Relaxed structures from a DFT study of Mo(PhEt) adsorbed on Mo(110) precovered with 8.0 O per nm²

They can include metastable forms and reference structures, such as a clean host or a free molecule. Learned potentials proposed many of the starting structures, and made any amorphous part.

A slab (C8H10Mo65O9), relaxed in rev-vdW-DF2 with the first 32 atoms held:
92
Lattice="10.9074 0 0 -3.6358 10.2836 0 0 0 25" pbc="T T F"
Mo 0 0 6
Mo 2.727 0 6
Mo 5.454 0 6
Mo 8.181 0 6
Mo -0.909 2.571 6
Mo 1.818 2.571 6
Mo 4.545 2.571 6
Mo 7.272 2.571 6
Mo -1.818 5.142 6
Mo 0.909 5.142 6
Mo 3.636 5.142 6
Mo 6.363 5.142 6
Mo -2.727 7.713 6
Mo 0 7.713 6
Mo 2.727 7.713 6
Mo 5.454 7.713 6
Mo 0.909 1.285 8.226
Mo 3.636 1.285 8.226
Mo 6.363 1.285 8.226
Mo 9.089 1.285 8.226
Mo 0 3.856 8.226
Mo 2.727 3.856 8.226
Mo 5.454 3.856 8.226
Mo 8.181 3.856 8.226
Mo -0.909 6.427 8.226
Mo 1.818 6.427 8.226
Mo 4.545 6.427 8.226
Mo 7.272 6.427 8.226
Mo -1.818 8.998 8.226
Mo 0.909 8.998 8.226
Mo 3.636 8.998 8.226
Mo 6.363 8.998 8.226
Mo 2.716 0.002 10.437
Mo 4.544 2.582 10.445
Mo 6.338 5.155 10.414
Mo -3.617 10.269 10.436
Mo 1.812 10.282 10.447
Mo 4.551 10.274 10.434
Mo 1.833 2.566 10.464
Mo 7.265 2.573 10.48
Mo 9.994 2.568 10.502
Mo 0.909 5.142 10.451
Mo 3.608 5.139 10.499
Mo 9.078 5.152 10.488
Mo -0.016 7.733 10.46
Mo 2.723 7.714 10.528
Mo 5.451 7.717 10.49
Mo 8.166 7.715 10.458
Mo 3.774 1.327 12.646
Mo 5.455 3.91 12.619
Mo 7.2 6.377 12.636
Mo 0.971 1.258 12.687
Mo 6.494 1.268 12.683
Mo 9.215 1.253 12.692
Mo 0.018 3.865 12.677
Mo 8.049 3.937 12.697
Mo 4.588 6.35 12.721
Mo -0.904 6.388 12.68
Mo 1.716 6.483 12.718
Mo 0.8 9.057 12.687
Mo 3.537 9.053 12.714
Mo 6.252 9.058 12.675
Mo 2.551 3.891 12.794
Mo -1.831 8.994 12.752
O 7.859 2.246 13.85
O 5.179 2.373 13.819
O -2.44 7.31 13.82
O -0.336 2.232 13.864
O -1.354 4.778 13.854
O 3.118 5.496 13.892
O 2.136 8.125 13.883
O 4.979 8.075 13.857
O 2.425 2.139 13.999
Mo 2.739 0.183 14.684
H -0.584 7.512 15.704
H -2.898 8.393 15.896
H 10.194 0.137 15.955
C -0.74 8.537 16.044
C -2.058 9.044 16.136
H 1.386 9.006 16.134
C 0.374 9.382 16.284
H -0.11 1.691 16.524
C 1.331 0.106 16.564
C 3.782 0.429 16.739
C -0.078 0.608 16.723
C 2.455 0.902 16.906
H 4.624 1.102 16.905
H 2.295 1.948 17.179
C 10.271 0.302 18.119
H 9.239 0.668 18.208
H 6.632 9.503 18.315
H -0.034 0.784 18.903

A slab (C8H10Mo65O9), relaxed in rev-vdW-DF2 with the first 32 atoms held:
92
Lattice="10.9074 0 0 -3.6358 10.2836 0 0 0 25" pbc="T T F"
Mo 0 0 6
Mo 2.727 0 6
Mo 5.454 0 6
Mo 8.181 0 6
Mo -0.909 2.571 6
Mo 1.818 2.571 6
Mo 4.545 2.571 6
Mo 7.272 2.571 6
Mo -1.818 5.142 6
Mo 0.909 5.142 6
Mo 3.636 5.142 6
Mo 6.363 5.142 6
Mo -2.727 7.713 6
Mo 0 7.713 6
Mo 2.727 7.713 6
Mo 5.454 7.713 6
Mo 0.909 1.285 8.226
Mo 3.636 1.285 8.226
Mo 6.363 1.285 8.226
Mo 9.089 1.285 8.226
Mo 0 3.856 8.226
Mo 2.727 3.856 8.226
Mo 5.454 3.856 8.226
Mo 8.181 3.856 8.226
Mo -0.909 6.427 8.226
Mo 1.818 6.427 8.226
Mo 4.545 6.427 8.226
Mo 7.272 6.427 8.226
Mo -1.818 8.998 8.226
Mo 0.909 8.998 8.226
Mo 3.636 8.998 8.226
Mo 6.363 8.998 8.226
Mo 2.715 0.019 10.43
Mo 1.811 2.559 10.415
Mo 0.914 5.154 10.441
Mo 3.638 5.157 10.449
Mo 6.349 5.153 10.418
Mo 0.003 7.726 10.44
Mo 1.805 10.278 10.439
Mo 0.019 0.002 10.473
Mo -0.907 2.577 10.506
Mo 4.518 2.565 10.477
Mo 7.258 2.561 10.477
Mo -1.825 5.161 10.494
Mo -2.73 7.734 10.495
Mo 2.746 7.705 10.528
Mo 5.45 7.74 10.504
Mo 4.542 10.278 10.462
Mo 3.707 1.3 12.645
Mo 2.618 3.869 12.621
Mo 5.478 3.968 12.605
Mo 7.217 6.423 12.649
Mo 0.826 9.064 12.595
Mo 0.966 1.271 12.716
Mo 6.368 1.325 12.685
Mo 9.09 1.279 12.674
Mo -0.042 3.813 12.664
Mo 8.058 3.965 12.691
Mo -0.874 6.349 12.698
Mo 4.572 6.334 12.743
Mo 1.705 6.441 12.719
Mo -1.799 8.942 12.681
Mo 3.558 9.056 12.704
Mo 6.262 9.154 12.813
O -2.327 7.293 13.826
O 2.114 8.127 13.837
O -0.415 2.192 13.857
O 7.744 2.24 13.856
O -1.356 4.758 13.887
O 4.957 8.04 13.877
O -3.116 9.894 13.902
O 2.491 2.257 13.993
O 3.073 5.426 13.972
Mo 4.017 3.53 14.776
H 7.028 3.679 15.507
H 3.841 0.161 15.731
H 6.059 1.397 15.794
C 6.014 3.575 15.888
H 1.503 1.153 16.106
C 5.468 2.27 16.078
H 5.677 5.72 16.149
C 5.268 4.721 16.299
C 4.145 2.093 16.565
C 3.569 0.699 16.66
H -1.895 9.841 16.834
C 2.061 0.608 16.881
C 3.986 4.546 16.882
C 3.41 3.263 16.986
H 3.39 5.423 17.139
H 2.39 3.157 17.351
H 4.098 0.172 17.474
H 1.768 1.001 17.866

A slab (C8H10Mo65O9), relaxed in rev-vdW-DF2 with the first 32 atoms held:
92
Lattice="10.9074 0 0 -3.6358 10.2836 0 0 0 25" pbc="T T F"
Mo 0 0 6
Mo 2.727 0 6
Mo 5.454 0 6
Mo 8.181 0 6
Mo -0.909 2.571 6
Mo 1.818 2.571 6
Mo 4.545 2.571 6
Mo 7.272 2.571 6
Mo -1.818 5.142 6
Mo 0.909 5.142 6
Mo 3.636 5.142 6
Mo 6.363 5.142 6
Mo -2.727 7.713 6
Mo 0 7.713 6
Mo 2.727 7.713 6
Mo 5.454 7.713 6
Mo 0.909 1.285 8.226
Mo 3.636 1.285 8.226
Mo 6.363 1.285 8.226
Mo 9.089 1.285 8.226
Mo 0 3.856 8.226
Mo 2.727 3.856 8.226
Mo 5.454 3.856 8.226
Mo 8.181 3.856 8.226
Mo -0.909 6.427 8.226
Mo 1.818 6.427 8.226
Mo 4.545 6.427 8.226
Mo 7.272 6.427 8.226
Mo -1.818 8.998 8.226
Mo 0.909 8.998 8.226
Mo 3.636 8.998 8.226
Mo 6.363 8.998 8.226
Mo 10.884 0.01 10.438
Mo 4.553 2.601 10.449
Mo 8.164 7.698 10.448
Mo 1.832 10.26 10.434
Mo 2.711 -0.001 10.454
Mo 8.191 0.007 10.481
Mo 7.304 2.544 10.486
Mo -0.9 2.577 10.477
Mo 1.81 2.584 10.456
Mo -1.788 5.128 10.487
Mo 6.363 5.15 10.481
Mo 0.912 5.152 10.479
Mo 3.601 5.167 10.481
Mo 0.012 7.707 10.451
Mo 2.736 7.714 10.467
Mo 5.424 7.74 10.488
Mo 3.749 1.27 12.559
Mo 5.461 3.858 12.585
Mo 7.242 6.429 12.607
Mo -1.838 8.988 12.604
Mo 0.932 1.278 12.666
Mo 6.35 1.327 12.675
Mo 0.062 3.834 12.716
Mo 2.748 3.83 12.74
Mo 8.176 3.862 12.739
Mo -0.976 6.441 12.675
Mo 1.727 6.472 12.739
Mo 0.864 9.047 12.663
Mo 3.495 9.036 12.688
Mo 6.37 8.968 12.685
Mo 9.241 1.28 12.788
Mo 4.495 6.378 12.755
O 4.956 9.999 13.849
O 6.727 2.889 13.873
O 9.57 2.915 13.922
O 4.162 4.683 13.916
O 0.396 5.5 13.898
O 8.517 5.564 13.881
O 5.97 7.341 13.857
O 3.108 7.396 13.906
O 2.404 2.027 13.965
Mo 2.775 0.042 14.594
H -0.799 7.264 15.493
H 1.39 8.474 15.669
H 6.134 0.407 15.82
C -0.78 8.294 15.849
C 0.462 8.99 15.928
H 4.946 2.685 15.989
H -2.939 8.43 16.041
C -1.988 8.947 16.176
C 4.159 0.022 16.504
C 1.683 0 16.66
C 5.5 0.69 16.68
C 5.471 2.208 16.831
H 6.494 2.606 16.84
H 0.757 0.523 16.897
C 2.938 0.639 16.866
H 2.948 1.67 17.221
H 5.987 0.235 17.564
H 4.982 2.518 17.766
